Relaxed point defects in LiYGeSe4 (Pnma)

Each is one defect in a periodic cell, named by the atoms that it adds and removes. Nearby atoms may have rearranged, and its site needn't be the most stable one. Unless it was free, the lattice is the bulk crystal's, which may come from another functional.

Li in place of one Ge atom (Ge7Li9Se32Y8, charge -3), loosely relaxed in r2SCAN+rVV10:
56
Lattice="0 8.1168 -6.4534 0 8.1168 6.4534 13.6866 0 0" pbc="T T T"
Li 0.022 8.126 -6.283
Se 2.317 8.163 -4.991
Se 9.053 8.29 -4.787
Se 5.857 10.146 -4.808
Se 5.738 6.081 -4.703
Li 1.098 10.144 -3.886
Y 3.144 6.197 -3.374
Y 10.719 10.149 -3.301
Li 6.805 8.14 -3.185
Li 6.802 12.154 -3.185
Ge 12.556 6.111 -2.651
Se 4.592 4.209 -1.69
Se 8.083 10.147 -1.748
Se 11.392 4.286 -1.587
Se 0.938 6.042 -1.568
Se 7.793 6.072 -1.624
Se 4.57 7.89 -1.576
Se 11.37 7.919 -1.612
Se 4.572 12.404 -1.575
Se 11.381 12.371 -1.607
Se 0.94 14.255 -1.568
Se 1.044 2.03 -1.469
Se 1.239 10.141 -1.48
Ge 5.683 6.012 -0.565
Ge 5.68 14.283 -0.563
Li 0.189 8.256 -0.102
Y 3.511 10.147 -0.147
Li 0.186 12.031 -0.111
Y 3.512 2.033 0.008
Y 10.001 6.086 0.117
Y 9.996 14.208 0.112
Li 0.021 4.044 0.163
Ge 7.953 2.03 0.602
Ge 7.98 10.143 0.55
Se 12.602 2.028 1.368
Se 2.313 4.012 1.465
Se 12.525 6.154 1.492
Se 12.517 14.136 1.493
Se 9.154 8.335 1.648
Se 5.894 10.144 1.597
Se 12.748 10.143 1.606
Se 9.155 11.953 1.64
Se 9.047 3.888 1.671
Se 5.737 6.094 1.749
Se 2.316 8.316 1.687
Se 2.303 11.987 1.675
Ge 1.148 10.15 2.695
Y 3.148 5.978 3.079
Li 6.798 8.162 3.218
Li 6.8 12.131 3.217
Y 10.585 10.15 3.369
Ge 12.559 6.066 3.802
Se 8.033 10.149 4.74
Se 7.788 6.109 4.828
Se 4.584 7.967 4.765
Se 11.383 7.885 4.854

Li in place of one Ge atom (Ge7Li9Se32Y8, charge -2, atomic moments summing to 0.6 μB), relaxed in r2SCAN+rVV10:
56
Lattice="0 8.1168 -6.4534 0 8.1168 6.4534 13.6866 0 0" pbc="T T T"
Li 0.036 8.12 -6.343
Se 2.287 8.177 -4.989
Se 9.042 8.28 -4.79
Se 5.858 10.147 -4.799
Se 5.725 6.086 -4.707
Li 1.042 10.156 -3.939
Y 3.149 6.184 -3.373
Y 10.655 10.149 -3.295
Li 6.8 8.136 -3.189
Li 6.796 12.158 -3.188
Ge 12.547 6.153 -2.645
Se 4.586 4.214 -1.697
Se 8.053 10.147 -1.741
Se 11.409 4.309 -1.594
Se 0.941 6.134 -1.565
Se 7.789 6.082 -1.633
Se 4.561 7.887 -1.573
Se 11.388 7.959 -1.577
Se 1.354 10.125 -1.561
Se 11.397 12.334 -1.577
Se 4.562 12.401 -1.568
Se 0.943 14.165 -1.564
Se 1.064 2.033 -1.477
Ge 5.685 6.011 -0.568
Ge 5.682 14.279 -0.566
Li 0.129 8.272 -0.054
Y 3.647 10.141 -0.065
Li 0.122 12.014 -0.07
Y 3.548 2.032 -0.004
Li 0.038 4.06 0.106
Y 9.993 6.088 0.117
Y 9.989 14.206 0.113
Ge 7.953 2.03 0.606
Ge 8.013 10.142 0.558
Se 12.563 2.031 1.354
Se 2.294 4.005 1.457
Se 12.516 6.102 1.501
Se 12.509 14.195 1.503
Se 5.939 10.145 1.646
Se 12.742 10.148 1.599
Se 2.281 11.983 1.639
Se 9.166 11.958 1.649
Se 9.037 3.897 1.668
Se 5.726 6.091 1.745
Se 2.286 8.311 1.653
Se 9.167 8.33 1.657
Ge 1.141 10.147 2.687
Y 3.154 5.986 3.082
Li 6.823 8.142 3.231
Li 6.827 12.152 3.23
Y 10.577 10.15 3.386
Ge 12.552 6.028 3.807
Se 8.029 10.149 4.747
Se 7.785 6.099 4.819
Se 4.575 7.958 4.762
Se 11.401 7.864 4.851

Y in place of one Se atom (Ge8Li8Se31Y9, charge +1), relaxed in r2SCAN+rVV10:
56
Lattice="0 8.1168 -6.4534 0 8.1168 6.4534 13.6866 0 0" pbc="T T T"
Se 2.312 8.098 -5.35
Se 9.12 8.391 -4.925
Se 5.743 6.138 -4.766
Se 12.85 10.033 -4.433
Ge 1.665 9.863 -3.804
Y 3.232 6.306 -3.383
Li 6.816 8.219 -3.28
Y 10.314 10.441 -3.314
Li 6.894 4.194 -3.233
Ge 12.457 6.411 -2.683
Se 7.961 10.271 -1.786
Se 4.53 4.411 -1.7
Se 11.542 4.449 -1.678
Se 0.855 7.061 -1.731
Se 11.091 8.136 -1.711
Se 4.935 12.327 -1.682
Se 7.682 6.276 -1.621
Se 4.479 8.099 -1.601
Y 13.47 9.914 -1.606
Se 1.008 1.943 -1.462
Se 11.622 12.292 -1.53
Se 1.557 11.95 -1.331
Ge 5.82 14.29 -0.632
Ge 5.603 6.184 -0.523
Y 3.726 2.014 -0.348
Y 10.066 14.271 -0.059
Y 9.944 6.192 0.05
Y 3.713 10.384 -0.023
Li 13.398 0.187 0.133
Li 13.536 3.879 0.321
Ge 7.898 2.009 0.428
Ge 8.03 10.288 0.528
Li 0.119 12.355 0.728
Li 0.207 7.489 0.771
Se 2.362 3.755 1.417
Se 8.911 3.971 1.418
Se 12.859 9.974 1.404
Se 5.825 2.046 1.516
Se 12.307 5.799 1.538
Se 12.516 14.344 1.464
Se 9.161 8.441 1.584
Se 5.95 10.283 1.624
Se 9.226 12.068 1.596
Se 2.451 8.256 1.699
Se 5.478 6.19 1.771
Se 2.403 11.923 2.014
Ge 1.196 9.996 2.711
Li 6.851 4.226 3.03
Li 6.798 8.175 3.083
Y 10.583 10.202 3.315
Y 2.961 5.696 3.381
Ge 13.013 6.062 3.831
Se 7.999 10.227 4.581
Se 7.881 6.292 4.697
Se 4.505 7.807 4.662
Se 11.493 7.913 4.713

Y in place of one Se atom (Ge8Li8Se31Y9, charge +3), relaxed in r2SCAN+rVV10:
56
Lattice="0 8.1168 -6.4534 0 8.1168 6.4534 13.6866 0 0" pbc="T T T"
Li 13.548 8.324 -6.231
Se 2.308 8.302 -5.178
Se 12.385 6.394 -4.922
Se 8.932 8.263 -4.868
Se 12.816 10.144 -4.323
Ge 1.667 10.142 -3.74
Y 3.139 6.217 -3.442
Li 6.68 8.089 -3.351
Li 6.993 4.113 -3.18
Y 10.142 10.143 -3.236
Ge 12.471 6.474 -2.612
Se 4.548 4.317 -1.818
Se 0.872 13.103 -1.752
Se 7.751 6.171 -1.716
Se 0.876 7.185 -1.746
Se 4.499 7.958 -1.698
Se 4.487 12.333 -1.693
Se 11.573 4.47 -1.643
Se 7.774 10.143 -1.639
Y 13.431 10.152 -1.583
Se 11.193 8.16 -1.461
Se 11.183 12.134 -1.466
Ge 5.66 6.08 -0.655
Ge 5.651 14.209 -0.655
Y 3.729 2.026 -0.358
Y 4.186 10.141 0.026
Y 9.88 6.081 0.083
Y 9.877 14.213 0.082
Li 13.555 3.862 0.211
Ge 7.885 2.035 0.513
Li 0.086 7.649 0.728
Ge 8.11 10.142 0.65
Li 0.105 12.658 0.728
Se 2.306 3.87 1.271
Se 12.881 10.159 1.355
Se 5.792 2.031 1.549
Se 12.386 5.784 1.531
Se 2.424 8.35 1.497
Se 2.44 11.942 1.503
Se 8.932 3.916 1.594
Se 5.651 6.16 1.648
Se 5.644 14.133 1.648
Se 9.288 8.335 1.702
Se 9.293 11.95 1.692
Se 6.096 10.145 1.883
Ge 1.272 10.148 2.555
Y 3.144 5.954 3.001
Li 6.676 4.083 3.107
Li 6.998 8.066 3.282
Y 10.714 10.148 3.388
Ge 12.468 5.701 3.841
Se 4.541 7.857 4.631
Se 7.744 6.001 4.741
Se 8.151 10.153 4.687
Se 11.575 7.704 4.809
Se 1.077 10.146 4.836

Y in place of one Se atom (Ge8Li8Se31Y9, charge -1), relaxed in r2SCAN+rVV10:
56
Lattice="0 8.1168 -6.4534 0 8.1168 6.4534 13.6866 0 0" pbc="T T T"
Li 12.797 8.505 -6.041
Se 9.238 8.264 -4.774
Se 6.008 9.945 -4.793
Se 3.247 7.817 -4.518
Ge 1.416 10.162 -4.053
Li 6.872 12.106 -3.18
Y 10.582 10.154 -3.085
Y 3.03 5.602 -2.95
Li 6.6 8.254 -2.866
Ge 12.457 6.163 -2.69
Se 7.772 6.103 -1.935
Se 4.468 12.544 -1.762
Se 4.916 3.887 -1.691
Se 7.974 10.182 -1.746
Se 11.284 4.346 -1.647
Se 1.314 9.89 -1.638
Se 0.772 6.063 -1.497
Se 11.365 7.957 -1.528
Se 11.464 12.351 -1.516
Se 4.423 7.623 -1.383
Ge 5.811 5.872 -0.638
Ge 5.914 14.23 -0.358
Y 2.618 14.606 -0.342
Y 3.651 10.24 -0.182
Li 0.134 11.787 -0.142
Y 9.784 6.105 0.034
Y 9.966 14.217 0.018
Y 3.587 1.949 0.155
Li 13.573 4.337 0.253
Li 0.133 8.271 0.295
Ge 8.094 1.957 0.613
Ge 7.983 10.221 0.562
Se 2.469 4.354 0.916
Se 2.386 12.319 1.221
Se 12.283 6.277 1.431
Se 12.561 14.292 1.445
Se 9.221 3.814 1.607
Se 6.196 5.953 1.647
Se 9.182 8.419 1.569
Se 5.908 10.228 1.615
Se 9.149 12.026 1.621
Se 2.391 8.582 1.746
Se 12.768 2.446 1.782
Se 13.04 10.265 1.944
Y 3.533 6.182 2.583
Li 6.96 8.146 3.24
Y 10.678 10.187 3.24
Ge 1.446 10.307 3.324
Li 7.113 11.913 3.397
Ge 12.507 6.034 3.712
Se 1.04 5.413 4.12
Se 7.883 6.067 4.659
Se 4.664 7.958 4.749
Se 11.411 7.873 4.786
Se 8.215 10.002 4.76
Se 1.224 8.957 5.545

Y in place of one Se atom (Ge8Li8Se31Y9, charge -3), loosely relaxed in r2SCAN+rVV10:
56
Lattice="0 8.1168 -6.4534 0 8.1168 6.4534 13.6866 0 0" pbc="T T T"
Li 13.379 8.325 -6.248
Se 9.021 8.281 -5.072
Se 2.467 8.181 -5.037
Se 5.616 6.082 -4.654
Se 12.797 10.146 -4.523
Ge 1.635 10.136 -3.76
Y 10.255 10.156 -3.404
Li 6.855 8.096 -3.303
Y 3.042 6.365 -3.053
Ge 12.908 6.098 -2.74
Se 11.3 7.926 -1.917
Se 7.932 10.152 -1.851
Se 11.314 12.365 -1.907
Se 11.432 4.183 -1.807
Se 4.58 4.382 -1.651
Se 7.792 6.073 -1.689
Se 4.805 8.097 -1.562
Y 13.304 10.131 -1.624
Se 4.804 12.204 -1.563
Se 1.424 8.053 -1.334
Se 1.423 12.208 -1.325
Se 1.114 2.007 -1.017
Ge 5.733 6.148 -0.513
Ge 5.731 14.155 -0.516
Y 3.701 2.037 -0.249
Y 10.101 6.086 -0.163
Y 10.096 14.201 -0.166
Y 3.263 10.153 0.017
Li 13.439 3.858 0.207
Ge 7.903 2.031 0.344
Ge 7.865 10.146 0.481
Li 0.193 7.946 0.862
Se 12.43 10.143 0.942
Li 0.166 12.35 0.851
Se 12.449 5.991 1.308
Se 12.436 14.307 1.316
Se 9 3.908 1.388
Se 2.442 3.996 1.409
Se 5.878 2.023 1.536
Se 8.997 8.265 1.482
Se 5.766 10.149 1.549
Se 8.998 12.024 1.484
Se 5.596 6.094 1.8
Se 2.355 8.323 2.121
Se 2.345 11.989 2.12
Y 10.572 10.143 3.023
Ge 0.825 10.152 3.044
Li 6.844 4.089 3.145
Li 6.74 8.103 3.105
Li 6.756 12.194 3.115
Y 3.015 5.804 3.411
Ge 12.919 6.072 3.704
Se 7.947 10.147 4.489
Se 11.442 7.976 4.635
Se 7.787 6.116 4.758
Se 4.557 7.794 4.807

Y in place of one Se atom (Ge8Li8Se31Y9, charge +2, atomic moments summing to 0.7 μB), loosely relaxed in r2SCAN+rVV10:
56
Lattice="0 8.1168 -6.4534 0 8.1168 6.4534 13.6866 0 0" pbc="T T T"
Se 2.358 8.271 -5.198
Se 9.154 8.455 -4.918
Se 5.777 6.166 -4.726
Se 12.778 10.003 -4.457
Ge 1.513 10.176 -3.927
Y 3.238 6.288 -3.399
Li 6.837 8.213 -3.262
Y 10.229 10.562 -3.307
Li 6.97 4.236 -3.215
Ge 12.441 6.417 -2.716
Se 10.953 8.087 -1.792
Se 4.549 4.397 -1.729
Se 11.551 4.465 -1.678
Se 0.84 7.074 -1.748
Se 7.936 10.281 -1.75
Se 7.701 6.3 -1.579
Se 4.483 8.069 -1.61
Y 13.309 9.758 -1.565
Se 4.888 12.361 -1.553
Se 1.059 1.951 -1.505
Se 1.672 11.558 -1.549
Se 11.675 12.273 -1.467
Ge 5.84 14.321 -0.585
Ge 5.604 6.178 -0.532
Y 3.764 2.057 -0.348
Y 10.064 14.308 -0.023
Li 13.439 0.179 0.093
Y 9.953 6.173 0.088
Y 3.812 10.271 0.05
Li 13.469 3.884 0.186
Ge 7.891 2.046 0.447
Ge 8.072 10.292 0.563
Li 0.005 12.262 0.604
Li 0.274 7.392 0.804
Se 2.269 3.951 1.261
Se 12.849 9.884 1.416
Se 12.559 14.334 1.436
Se 5.818 2.011 1.54
Se 8.808 4.044 1.451
Se 12.309 5.741 1.576
Se 9.191 8.431 1.598
Se 9.276 12.076 1.61
Se 2.488 8.245 1.729
Se 6.011 10.282 1.696
Se 5.477 6.171 1.776
Se 2.312 11.977 1.835
Ge 1.211 10.012 2.664
Li 6.785 4.205 3.102
Li 6.848 8.164 3.106
Y 10.595 10.183 3.342
Y 3.043 5.715 3.364
Ge 13.061 6.034 3.846
Se 8.01 10.245 4.603
Se 7.891 6.304 4.724
Se 4.475 7.813 4.732
Se 11.539 7.864 4.709

Y in place of one Se atom (Ge8Li8Se31Y9, charge -2, atomic moments summing to 0.7 μB), loosely relaxed in r2SCAN+rVV10:
56
Lattice="0 8.1168 -6.4534 0 8.1168 6.4534 13.6866 0 0" pbc="T T T"
Li 13.285 8.313 -6.285
Se 2.345 8.193 -5.122
Se 9.007 8.29 -5.028
Se 5.6 6.075 -4.676
Se 12.813 10.142 -4.483
Ge 1.619 10.145 -3.78
Y 10.273 10.15 -3.354
Li 6.875 8.08 -3.331
Y 3.071 6.418 -3.107
Ge 12.885 6.124 -2.675
Se 11.364 4.234 -1.775
Se 11.335 7.988 -1.771
Se 7.946 10.145 -1.841
Se 11.333 12.306 -1.768
Se 4.512 4.4 -1.661
Se 7.778 6.024 -1.693
Se 4.848 8.108 -1.63
Y 13.354 10.147 -1.56
Se 4.852 12.183 -1.635
Se 1.445 8.055 -1.349
Se 1.445 12.242 -1.337
Se 0.98 2.009 -1.242
Ge 5.72 6.136 -0.538
Ge 5.713 14.161 -0.538
Y 3.635 2.037 -0.269
Y 10.051 6.102 -0.106
Y 3.35 10.155 -0.14
Y 10.045 14.194 -0.107
Li 13.33 3.859 0.183
Ge 7.883 2.034 0.381
Ge 7.873 10.146 0.483
Li 0.236 7.801 0.845
Li 0.222 12.486 0.851
Se 2.325 3.994 1.317
Se 12.725 10.144 1.288
Se 9.002 3.893 1.429
Se 12.392 5.952 1.388
Se 12.384 14.34 1.39
Se 5.826 2.028 1.51
Se 9.028 8.297 1.503
Se 5.772 10.146 1.529
Se 9.025 11.995 1.501
Se 5.601 6.092 1.775
Se 2.478 8.285 2.002
Se 2.468 12.009 2.01
Ge 1.12 10.14 2.851
Li 6.88 4.096 3.123
Li 6.724 8.112 3.105
Li 6.736 12.181 3.108
Y 10.498 10.149 3.157
Y 3.068 5.753 3.344
Ge 12.888 6.052 3.776
Se 7.903 10.148 4.524
Se 11.363 7.937 4.674
Se 7.77 6.162 4.758
Se 4.488 7.777 4.803

Y in place of one Li atom (Ge8Li7Se32Y9, charge +2), loosely relaxed in r2SCAN+rVV10:
56
Lattice="0 8.1168 -6.4534 0 8.1168 6.4534 13.6866 0 0" pbc="T T T"
Se 2.365 8.35 -4.806
Se 9.155 8.315 -4.808
Se 5.932 10.145 -4.769
Se 5.691 6.094 -4.745
Ge 1.202 10.227 -3.759
Y 3.203 6.007 -3.321
Li 6.84 8.103 -3.235
Y 10.432 10.131 -3.036
Ge 12.561 6.11 -2.601
Se 7.801 6.089 -1.71
Se 4.546 7.895 -1.656
Se 7.925 10.143 -1.711
Se 4.527 12.385 -1.659
Se 0.952 14.118 -1.677
Se 4.604 4.246 -1.641
Se 11.423 4.274 -1.577
Se 0.976 6.123 -1.595
Se 11.42 7.926 -1.562
Se 1.216 2.116 -1.517
Se 1.179 10.149 -1.48
Se 11.383 12.361 -1.54
Ge 5.739 6.099 -0.607
Ge 5.68 14.198 -0.593
Y 3.822 2.044 -0.114
Y 3.753 10.136 -0.113
Li 0.004 4.131 0.003
Li 0.004 8.117 -0.009
Li 13.671 12.114 0.02
Y 9.934 6.093 0.1
Y 9.867 14.186 0.103
Ge 8.009 2.033 0.586
Ge 7.952 10.133 0.596
Se 2.305 3.869 1.529
Se 12.508 6.089 1.472
Se 12.474 14.117 1.506
Se 9.165 3.845 1.648
Se 2.27 8.3 1.55
Se 9.144 8.334 1.643
Se 12.715 10.104 1.587
Se 2.267 11.954 1.568
Se 9.087 11.986 1.631
Se 12.741 2.111 1.668
Se 5.766 6.089 1.7
Se 5.888 10.144 1.697
Ge 1.13 10.116 2.592
Y 3.259 6.096 3.024
Li 6.846 4.057 3.222
Li 6.846 8.13 3.227
Li 6.845 12.174 3.221
Y 10.486 10.221 3.31
Ge 12.491 6.003 3.753
Se 7.997 10.137 4.736
Se 7.756 6.088 4.758
Se 4.533 7.913 4.797
Se 11.325 7.88 4.797
Y 0.004 8.115 6.446

Y in place of one Li atom (Ge8Li7Se32Y9, charge +1, atomic moments summing to 0.7 μB), loosely relaxed in r2SCAN+rVV10:
56
Lattice="0 8.1168 -6.4534 0 8.1168 6.4534 13.6866 0 0" pbc="T T T"
Se 2.35 8.34 -4.827
Se 9.108 8.285 -4.792
Se 5.912 10.145 -4.767
Se 5.703 6.095 -4.748
Ge 1.199 10.252 -3.733
Y 3.201 6.041 -3.339
Li 6.831 8.098 -3.229
Y 10.438 10.148 -3.065
Ge 12.555 6.111 -2.612
Se 4.594 4.247 -1.654
Se 7.793 6.082 -1.698
Se 7.924 10.134 -1.715
Se 11.405 4.27 -1.61
Se 0.974 6.125 -1.612
Se 4.542 7.902 -1.642
Se 11.405 7.932 -1.595
Se 4.557 12.386 -1.641
Se 0.979 14.141 -1.646
Se 1.211 2.134 -1.509
Se 11.365 12.299 -1.517
Se 1.186 10.164 -1.416
Ge 5.728 6.088 -0.599
Ge 5.701 14.22 -0.599
Y 3.789 2.053 -0.099
Y 3.732 10.143 -0.099
Li 0.001 4.137 -0.007
Li 0.002 8.117 -0.009
Li 13.684 12.095 0
Y 9.964 6.087 0.089
Y 9.906 14.176 0.087
Ge 7.994 2.007 0.589
Ge 7.963 10.145 0.592
Se 12.505 6.07 1.395
Se 2.319 3.924 1.514
Se 12.482 14.097 1.501
Se 12.719 2.092 1.644
Se 9.135 3.844 1.63
Se 2.284 8.301 1.581
Se 9.146 8.328 1.63
Se 12.716 10.107 1.6
Se 2.282 11.957 1.597
Se 9.094 11.986 1.648
Se 5.757 6.096 1.708
Se 5.896 10.149 1.691
Ge 1.132 10.118 2.604
Y 3.244 6.087 3.063
Li 6.845 4.057 3.221
Li 6.859 8.132 3.218
Li 6.844 12.175 3.222
Y 10.487 10.186 3.33
Ge 12.491 5.979 3.722
Se 7.983 10.135 4.738
Se 7.78 6.085 4.755
Se 4.583 7.943 4.785
Se 11.337 7.899 4.826
Y 0.001 8.114 6.446

Y in place of one Ge atom (Ge7Li8Se32Y9, charge -1), loosely relaxed in r2SCAN+rVV10:
56
Lattice="0 8.1168 -6.4534 0 8.1168 6.4534 13.6866 0 0" pbc="T T T"
Se 2.383 8.123 -5.12
Se 9.027 8.279 -4.789
Se 5.844 10.146 -4.807
Se 5.737 6.073 -4.723
Y 1.092 10.152 -3.82
Y 3.179 6.153 -3.366
Li 6.792 8.127 -3.21
Y 10.528 10.148 -3.211
Li 6.79 12.165 -3.209
Ge 12.541 6.132 -2.658
Se 4.631 4.25 -1.721
Se 7.804 6.112 -1.651
Se 7.99 10.146 -1.733
Se 11.398 4.302 -1.599
Se 0.945 6.133 -1.608
Se 4.552 7.913 -1.583
Se 11.387 7.947 -1.59
Se 11.392 12.343 -1.588
Se 4.552 12.378 -1.577
Se 0.946 14.157 -1.608
Se 1.112 2.03 -1.46
Se 1.196 10.14 -1.187
Ge 5.713 6.055 -0.578
Ge 5.712 14.237 -0.575
Y 3.698 2.029 -0.193
Li 13.663 4.073 -0.023
Y 3.664 10.142 -0.019
Y 9.985 6.09 0.113
Li 0.047 8.135 0.075
Li 0.045 12.151 0.071
Y 9.984 14.205 0.111
Ge 7.945 2.03 0.604
Ge 7.999 10.143 0.57
Se 12.435 2.03 1.326
Se 2.392 4.058 1.326
Se 12.521 6.082 1.487
Se 12.517 14.208 1.487
Se 9.164 8.33 1.647
Se 9.166 11.958 1.64
Se 9.022 3.896 1.666
Se 5.738 6.103 1.728
Se 2.324 8.314 1.715
Se 5.941 10.146 1.679
Se 12.729 10.143 1.658
Se 2.321 11.979 1.706
Ge 1.14 10.147 2.701
Y 3.185 6.018 3.09
Li 6.882 8.117 3.224
Li 6.884 12.176 3.223
Y 10.541 10.149 3.39
Ge 12.542 6.044 3.796
Se 4.628 7.927 4.733
Se 8.003 10.147 4.748
Se 7.801 6.065 4.803
Se 11.395 7.872 4.849
Li 13.67 8.104 6.434

Ge in place of one Se atom (Ge9Li8Se31Y8, charge -2), loosely relaxed in r2SCAN+rVV10:
56
Lattice="0 8.1168 -6.4534 0 8.1168 6.4534 13.6866 0 0" pbc="T T T"
Se 5.944 10.04 -4.879
Ge 2.784 8.346 -4.782
Se 9.163 8.329 -4.83
Se 5.705 5.97 -4.693
Ge 1.264 9.985 -3.793
Y 3.088 5.849 -3.39
Li 6.794 8.073 -3.319
Y 10.616 10.143 -3.167
Li 6.855 12.124 -3.113
Li 6.824 4.179 -2.974
Ge 12.554 6.083 -2.636
Se 4.111 8.361 -2.633
Se 8.043 10.143 -1.739
Se 11.375 4.261 -1.594
Se 0.933 6.038 -1.555
Se 11.411 7.911 -1.587
Se 4.592 12.268 -1.557
Se 11.4 12.368 -1.57
Se 7.805 14.216 -1.566
Se 1.211 1.966 -1.493
Se 7.654 6.332 -1.524
Se 4.564 4.625 -1.405
Se 1.078 10.252 -1.446
Ge 5.689 14.152 -0.535
Ge 5.508 6.765 -0.322
Y 3.692 9.801 -0.316
Y 3.788 2.238 -0.208
Li 0.047 8.162 -0.079
Y 9.877 6.1 0.034
Li 0.07 12.187 0.022
Li 13.682 4.072 0.133
Y 10.001 14.184 0.151
Ge 8.024 2.069 0.556
Ge 7.956 10.128 0.574
Se 12.449 6.113 1.486
Se 2.396 11.733 1.511
Se 12.58 14.195 1.499
Se 12.789 1.989 1.57
Se 2.228 3.898 1.588
Se 9.191 3.868 1.643
Se 2.278 8.118 1.551
Se 9.156 8.334 1.631
Se 5.856 10.086 1.597
Se 12.774 10.095 1.635
Se 9.09 11.968 1.66
Se 5.792 5.931 1.923
Ge 1.215 9.997 2.634
Y 3.279 5.959 3.147
Li 6.718 8.016 3.221
Y 10.539 10.149 3.319
Ge 12.553 6.064 3.788
Se 8.007 10.17 4.692
Se 11.348 7.884 4.843
Se 0.944 6.149 4.865
Se 4.507 7.874 4.891
Li 13.502 8.178 6.341

Ge in place of one Se atom (Ge9Li8Se31Y8, charge -1, atomic moments summing to 0.6 μB), relaxed in r2SCAN+rVV10:
56
Lattice="0 8.1168 -6.4534 0 8.1168 6.4534 13.6866 0 0" pbc="T T T"
Se 9.137 8.327 -4.83
Se 5.705 5.99 -4.701
Ge 2.746 8.401 -4.696
Ge 1.172 10.017 -3.736
Y 3.152 5.747 -3.368
Li 6.788 8.09 -3.334
Y 10.566 10.145 -3.145
Li 6.875 12.132 -3.117
Li 6.876 4.215 -2.981
Ge 12.556 6.078 -2.646
Se 4.065 8.328 -2.63
Se 8.014 10.152 -1.733
Se 11.395 4.254 -1.591
Se 0.959 6.063 -1.601
Se 11.422 7.913 -1.604
Se 4.586 12.26 -1.558
Se 11.388 12.369 -1.578
Se 7.809 14.214 -1.579
Se 1.247 1.984 -1.488
Se 7.649 6.37 -1.51
Se 4.615 4.615 -1.411
Se 1.064 10.266 -1.414
Ge 5.704 14.13 -0.547
Y 3.868 2.233 -0.318
Ge 5.534 6.797 -0.283
Y 3.711 9.806 -0.294
Li 0.031 8.141 -0.064
Y 9.897 6.107 0.028
Li 0.025 12.193 0.03
Li 0.026 4.083 0.121
Y 10.007 14.186 0.152
Ge 8.017 2.058 0.543
Ge 7.961 10.134 0.581
Se 12.467 6.087 1.483
Se 2.378 11.71 1.505
Se 12.608 14.217 1.49
Se 5.932 1.993 1.577
Se 12.767 2.007 1.576
Se 2.322 3.774 1.569
Se 9.172 3.857 1.62
Se 2.29 8.114 1.553
Se 9.163 8.34 1.627
Se 5.859 10.086 1.607
Se 12.768 10.077 1.647
Se 9.086 11.979 1.667
Se 5.778 5.933 1.93
Ge 1.202 9.971 2.64
Y 3.249 5.933 3.142
Li 6.723 8.023 3.232
Y 10.525 10.156 3.326
Ge 12.536 6.067 3.785
Se 7.972 10.167 4.685
Se 11.336 7.889 4.836
Se 0.934 6.148 4.853
Se 4.485 7.838 4.899
Li 13.482 8.205 6.307

Ge in place of one Li atom (Ge9Li7Se32Y8, charge +3), relaxed in r2SCAN+rVV10:
56
Lattice="0 8.1168 -6.4534 0 8.1168 6.4534 13.6866 0 0" pbc="T T T"
Se 2.153 8.287 -4.988
Se 9.14 8.346 -4.819
Se 5.904 10.174 -4.766
Se 5.691 6.127 -4.745
Ge 1.168 10.215 -3.84
Y 3.191 6.027 -3.357
Li 6.834 8.122 -3.201
Y 10.429 10.174 -3.088
Ge 12.594 6.233 -2.648
Se 4.567 4.244 -1.667
Se 11.405 4.397 -1.683
Se 7.765 6.085 -1.679
Se 4.515 7.912 -1.675
Se 7.953 10.157 -1.723
Se 0.983 6.139 -1.599
Se 11.444 8.011 -1.565
Se 1.151 10.206 -1.555
Se 4.489 12.396 -1.621
Se 11.384 12.403 -1.547
Se 0.916 14.313 -1.48
Se 1.087 1.991 -1.431
Ge 5.688 6.099 -0.604
Ge 5.671 14.209 -0.593
Y 3.814 2.055 -0.124
Y 3.722 10.121 -0.097
Ge 13.672 0.03 -0.015
Li 13.679 4.162 -0.036
Li 13.676 8.171 -0.036
Y 9.942 6.148 0.08
Li 13.682 12.16 0.063
Y 9.839 14.217 0.092
Ge 7.982 2.06 0.571
Ge 7.969 10.163 0.587
Se 12.565 14.305 1.409
Se 12.744 1.977 1.458
Se 2.281 3.881 1.517
Se 12.516 6.097 1.531
Se 2.21 8.271 1.544
Se 9.149 3.88 1.606
Se 12.678 10.162 1.57
Se 9.094 12.022 1.639
Se 5.699 6.097 1.705
Se 9.15 8.359 1.661
Se 5.894 10.17 1.664
Se 2.259 11.882 1.663
Ge 1.062 10.05 2.628
Y 3.224 6.107 3.066
Li 6.819 4.058 3.224
Li 6.839 8.127 3.17
Li 6.827 12.183 3.215
Y 10.472 10.256 3.338
Ge 12.492 6.073 3.816
Se 7.746 6.076 4.741
Se 7.968 10.134 4.723
Se 4.521 7.929 4.796
Se 11.497 7.996 4.968

Ge in place of one Li atom (Ge9Li7Se32Y8, charge +1), relaxed in r2SCAN+rVV10:
56
Lattice="0 8.1168 -6.4534 0 8.1168 6.4534 13.6866 0 0" pbc="T T T"
Se 2.309 8.318 -4.866
Se 9.13 8.313 -4.804
Se 5.911 10.148 -4.792
Se 5.689 6.092 -4.738
Ge 1.164 10.173 -3.799
Y 3.167 6.042 -3.344
Li 6.84 8.112 -3.23
Y 10.49 10.139 -3.08
Ge 12.556 6.1 -2.627
Se 7.796 6.09 -1.675
Se 4.545 7.905 -1.662
Se 7.972 10.142 -1.719
Se 4.547 12.382 -1.65
Se 4.571 4.253 -1.645
Se 11.414 4.272 -1.576
Se 0.962 6.102 -1.589
Se 11.41 7.917 -1.58
Se 11.39 12.377 -1.569
Se 0.958 14.137 -1.609
Se 1.183 2.077 -1.504
Se 1.164 10.139 -1.506
Ge 5.715 6.092 -0.599
Ge 5.696 14.205 -0.59
Y 3.759 2.028 -0.119
Y 3.724 10.137 -0.122
Li 13.681 4.107 0.007
Li 0.003 8.115 -0.009
Li 13.678 12.147 0.026
Y 9.964 6.093 0.11
Y 9.933 14.201 0.106
Ge 7.994 2.026 0.579
Ge 7.973 10.14 0.589
Se 12.524 6.098 1.497
Se 12.509 14.156 1.495
Se 12.733 2.089 1.597
Se 9.146 3.847 1.639
Se 2.298 3.852 1.556
Se 2.279 8.306 1.564
Se 9.143 8.327 1.65
Se 12.727 10.125 1.579
Se 2.276 11.95 1.569
Se 9.12 11.976 1.636
Se 5.719 6.091 1.708
Se 5.892 10.145 1.663
Ge 1.133 10.12 2.618
Y 3.203 6.088 3.07
Li 6.846 4.058 3.223
Li 6.847 8.122 3.223
Li 6.845 12.175 3.221
Y 10.521 10.185 3.333
Ge 12.527 6.056 3.79
Se 8 10.14 4.727
Se 7.779 6.085 4.782
Se 4.558 7.917 4.793
Se 11.384 7.913 4.857
Ge 0.006 8.12 6.446
